Relaxed structures: Cs2BaCd2O4

In Cs2BaCd2O4, every Cs atom was replaced by K, Rb or Tl. Each began in the structure of Cs2BaCd2O4, and the atoms and the lattice relaxed within its symmetry.

Cs2BaCd2O4 (C2/m), relaxed in MS1 (VASP):
{"group": "C2/m", "cell": {"a": 13.851, "b": 4.02, "c": 9.972, "beta": 131.14}, "sites": [["Ba", "2a", 0, 0, 0], ["Cd", "4i", 0.1351, 0.5, 0.3693], ["Cs", "4i", 0.1658, 0, 0.7691], ["O", "4i", 0.0566, 0.5, 0.876], ["O", "4i", 0.2207, 0, 0.3445]]}

K2BaCd2O4 (C2/m), relaxed in PBEsol (our DFT code):
{"group": "C2/m", "cell": {"a": 12.583, "b": 3.81, "c": 9.184, "beta": 127.16}, "sites": [["Ba", "2a", 0, 0, 0], ["Cd", "4i", 0.1267, 0.5, 0.3776], ["K", "4i", 0.1817, 0, 0.7883], ["O", "4i", 0.0669, 0.5, 0.8651], ["O", "4i", 0.2227, 0, 0.3368]]}

K2BaCd2O4 (C2/m), relaxed in r2SCAN (our DFT code):
{"group": "C2/m", "cell": {"a": 12.62, "b": 3.828, "c": 9.258, "beta": 126.92}, "sites": [["Ba", "2a", 0, 0, 0], ["Cd", "4i", 0.127, 0.5, 0.3784], ["K", "4i", 0.1825, 0, 0.789], ["O", "4i", 0.0661, 0.5, 0.8629], ["O", "4i", 0.2224, 0, 0.3381]]}

K2BaCd2O4 (C2/m), relaxed in MS1 (VASP):
{"group": "C2/m", "cell": {"a": 12.788, "b": 3.866, "c": 9.33, "beta": 127.23}, "sites": [["Ba", "2a", 0, 0, 0], ["Cd", "4i", 0.1277, 0.5, 0.3783], ["K", "4i", 0.1802, 0, 0.7869], ["O", "4i", 0.0652, 0.5, 0.8647], ["O", "4i", 0.2233, 0, 0.3365]]}

Rb2BaCd2O4 (C2/m), relaxed in PBEsol (our DFT code):
{"group": "C2/m", "cell": {"a": 13.038, "b": 3.885, "c": 9.447, "beta": 128.85}, "sites": [["Ba", "2a", 0, 0, 0], ["Cd", "4i", 0.1303, 0.5, 0.3733], ["O", "4i", 0.0623, 0.5, 0.87], ["O", "4i", 0.2214, 0, 0.3404], ["Rb", "4i", 0.1756, 0, 0.7802]]}

Rb2BaCd2O4 (C2/m), relaxed in MS1 (VASP):
{"group": "C2/m", "cell": {"a": 13.284, "b": 3.944, "c": 9.615, "beta": 128.96}, "sites": [["Ba", "2a", 0, 0, 0], ["Cd", "4i", 0.1321, 0.5, 0.3739], ["O", "4i", 0.0599, 0.5, 0.8691], ["O", "4i", 0.2223, 0, 0.3403], ["Rb", "4i", 0.1736, 0, 0.7789]]}

Tl2BaCd2O4 (C2/m), relaxed in PBEsol (our DFT code):
{"group": "C2/m", "cell": {"a": 12.372, "b": 3.866, "c": 9.534, "beta": 129.61}, "sites": [["Ba", "2a", 0, 0, 0], ["Cd", "4i", 0.2435, 0.5, 0.3671], ["O", "4i", 0.1329, 0, 0.3433], ["O", "4i", 0.1911, 0.5, 0.1016], ["Tl", "4i", 0.1207, 0.5, 0.782]]}

Tl2BaCd2O4 (C2/m), relaxed in r2SCAN (our DFT code):
{"group": "C2/m", "cell": {"a": 12.577, "b": 3.906, "c": 9.504, "beta": 128.59}, "sites": [["Ba", "2a", 0, 0, 0], ["Cd", "4i", 0.2409, 0.5, 0.3656], ["O", "4i", 0.1385, 0, 0.3451], ["O", "4i", 0.1894, 0.5, 0.0973], ["Tl", "4i", 0.1279, 0.5, 0.7876]]}

Tl2BaCd2O4 (C2/m), relaxed in MS1 (VASP):
{"group": "C2/m", "cell": {"a": 12.762, "b": 3.933, "c": 9.618, "beta": 129.15}, "sites": [["Ba", "2a", 0, 0, 0], ["Cd", "4i", 0.2401, 0.5, 0.3661], ["O", "4i", 0.1356, 0, 0.3433], ["O", "4i", 0.1881, 0.5, 0.0987], ["Tl", "4i", 0.1293, 0.5, 0.7888]]}

Rb2BaCd2O4 (C2/m), held on the lattice of Cs2BaCd2O4, relaxed in HSE06 (our DFT code):
{"group": "C2/m", "cell": {"a": 13.728, "b": 3.983, "c": 9.934, "beta": 131.04}, "sites": [["Ba", "2a", 0, 0, 0], ["Cd", "4i", 0.1356, 0.5, 0.3691], ["O", "4i", 0.0581, 0.5, 0.8723], ["O", "4i", 0.2225, 0, 0.3448], ["Rb", "4i", 0.1745, 0, 0.786]]}

Rb2BaCd2O4 (C2/m), held on the lattice of Cs2BaCd2O4, relaxed in PBEsol (our DFT code):
{"group": "C2/m", "cell": {"a": 13.538, "b": 3.954, "c": 9.787, "beta": 131.0}, "sites": [["Ba", "2a", 0, 0, 0], ["Cd", "4i", 0.1325, 0.5, 0.3696], ["O", "4i", 0.0617, 0.5, 0.8758], ["O", "4i", 0.222, 0, 0.3426], ["Rb", "4i", 0.1751, 0, 0.7836]]}

Rb2BaCd2O4 (C2/m), held on the lattice of Cs2BaCd2O4, relaxed in r2SCAN (our DFT code):
{"group": "C2/m", "cell": {"a": 13.678, "b": 3.98, "c": 9.912, "beta": 131.0}, "sites": [["Ba", "2a", 0, 0, 0], ["Cd", "4i", 0.1338, 0.5, 0.3699], ["O", "4i", 0.0599, 0.5, 0.8734], ["O", "4i", 0.2219, 0, 0.344], ["Rb", "4i", 0.1751, 0, 0.7844]]}

Rb2BaCd2O4 (C2/m), held on the lattice of Cs2BaCd2O4, relaxed in MS1 (VASP):
{"group": "C2/m", "cell": {"a": 13.852, "b": 4.02, "c": 9.973, "beta": 131.15}, "sites": [["Ba", "2a", 0, 0, 0], ["Cd", "4i", 0.1341, 0.5, 0.3707], ["O", "4i", 0.059, 0.5, 0.8741], ["O", "4i", 0.2225, 0, 0.3423], ["Rb", "4i", 0.1743, 0, 0.7831]]}
